Relaxed crystal structures

Ba2MgMoO6 (Fm-3m), relaxed in r2SCAN:
{"group": "Fm-3m", "cell": {"a": 8.098}, "sites": [["Ba", "8c", 0.25, 0.25, 0.25], ["Mg", "4a", 0, 0, 0], ["Mo", "4b", 0.5, 0.5, 0.5], ["O", "24e", 0.2618, 0, 0]]}

Ba2CaTeO6 (Fm-3m), relaxed in r2SCAN:
{"group": "Fm-3m", "cell": {"a": 8.409}, "sites": [["Ba", "8c", 0.25, 0.25, 0.25], ["Ca", "4a", 0, 0, 0], ["Te", "4b", 0.5, 0.5, 0.5], ["O", "24e", 0.2705, 0, 0]]}

Ba2InSbO6 (Fm-3m), relaxed in r2SCAN:
{"group": "Fm-3m", "cell": {"a": 8.291}, "sites": [["Ba", "8c", 0.25, 0.25, 0.25], ["In", "4a", 0, 0, 0], ["Sb", "4b", 0.5, 0.5, 0.5], ["O", "24e", 0.26, 0, 0]]}

BaSrMgTeO6 (F-43m), relaxed in r2SCAN:
{"group": "F-43m", "cell": {"a": 8.035}, "sites": [["Ba", "4a", 0, 0, 0], ["Sr", "4b", 0.5, 0.5, 0.5], ["Mg", "4c", 0.25, 0.25, 0.25], ["Te", "4d", 0.75, 0.75, 0.75], ["O", "24g", 0.5102, 0.25, 0.25]]}

Ba2ZnMoO6 (Fm-3m), relaxed in r2SCAN:
{"group": "Fm-3m", "cell": {"a": 8.111}, "sites": [["Ba", "8c", 0.25, 0.25, 0.25], ["Zn", "4a", 0, 0, 0], ["Mo", "4b", 0.5, 0.5, 0.5], ["O", "24e", 0.2626, 0, 0]]}

BaPbO3 (Imma), relaxed in r2SCAN:
{"group": "Imma", "cell": {"a": 6.047, "b": 8.537, "c": 6.118}, "sites": [["Ba", "4e", 0, 0.25, 0.4953], ["Pb", "4a", 0, 0, 0], ["O", "4e", 0, 0.25, 0.9352], ["O", "8g", 0.25, 0.036, 0.25]]}
